Relaxed point defects in SrAl2O4 (P21)

Each is one defect in a periodic cell, named by the atoms that it adds and removes. Nearby atoms may have rearranged, and its site needn't be the most stable one. Unless it was free, the lattice is the bulk crystal's, which may come from another functional.

One Al vacancy (Al23O48Sr12, net moment 1 μB), relaxed in r2SCAN:
83
Lattice="5.6739 0 -8.4329 5.1642 8.8085 -0.0035 14.9827 8.8085 8.4189" pbc="T T T"
O 10.407 6.177 -6.968
O 12.908 10.076 -6.638
O 10.107 8.888 -6.096
Al 9.5 7.244 -5.909
O 7.17 4.809 -5.048
O 6.795 3.436 -4.661
Sr 12.026 8.987 -4.532
O 9.962 6.788 -4.293
Sr 9.441 4.298 -4.19
O 16.479 11.151 -4.057
O 5.682 1.686 -2.827
Al 6.689 3.099 -2.843
O 13.936 8.838 -2.815
Al 9.432 7.212 -2.677
Al 14.624 7.234 -2.69
O 8.594 8.751 -2.677
Al 16.837 11.62 -2.409
O 11.015 4.432 -2.259
O 13.503 5.955 -2.289
O 13.479 11.657 -2.292
O 5.81 4.461 -2.24
O 8.352 5.911 -2.207
Al 4.092 1.438 -2.06
O 18.574 11.637 -2.139
O 5.753 7.264 -1.781
O 10.888 7.227 -1.684
Al 19.382 10.144 -1.666
Al 14.225 10.16 -1.717
Al 6.73 5.819 -1.589
Al 11.906 5.799 -1.615
O 16.027 7.182 -1.61
Al 22.195 14.549 -1.465
O 15.93 10.512 -1.408
Sr 9.293 4.398 -0.284
O 9.426 10.258 -0.301
Sr 4.142 4.332 -0.246
Sr 19.62 13.164 -0.217
O 13.614 9.756 -0.129
O 18.908 9.706 -0.025
O 6.921 5.31 0.087
O 12.14 5.318 0.063
Sr 11.395 8.683 0.22
O 22.371 13.96 0.22
Sr 5.987 8.706 0.263
Sr 16.518 8.777 0.276
Al 8.915 10.279 1.407
O 9.876 6.069 1.464
Al 13.872 10.219 1.549
O 20.158 14.851 1.571
Al 6.437 5.749 1.715
Al 11.586 5.703 1.678
Al 18.996 10.215 1.664
O 14.857 11.66 1.685
Al 21.86 14.51 1.801
O 19.654 11.818 1.888
O 4.485 2.981 1.96
O 9.689 8.846 2.106
O 7.288 7.204 2.232
O 12.374 7.208 2.184
O 14.758 8.846 2.214
O 12.258 10.352 2.191
O 22.733 15.98 2.245
O 17.356 10.26 2.264
Al 9.033 7.244 2.444
Al 14.104 7.243 2.474
Al 11.223 11.641 2.741
Al 16.306 11.601 2.687
O 6.763 4.427 2.816
O 17.065 13.179 2.76
O 9.507 6.86 4.105
Sr 11.388 8.716 4.084
Sr 19.234 13.109 4.051
O 19.606 15.639 4.136
Sr 16.42 8.7 4.213
O 15.727 11.205 4.3
Sr 13.936 13.16 4.333
O 13.301 8.803 5.725
Al 19.184 16.012 5.797
Al 16.289 11.621 5.919
O 18.044 11.625 5.979
O 15.641 13.228 6.223
O 18.145 14.759 6.397
O 15.443 10.457 6.93
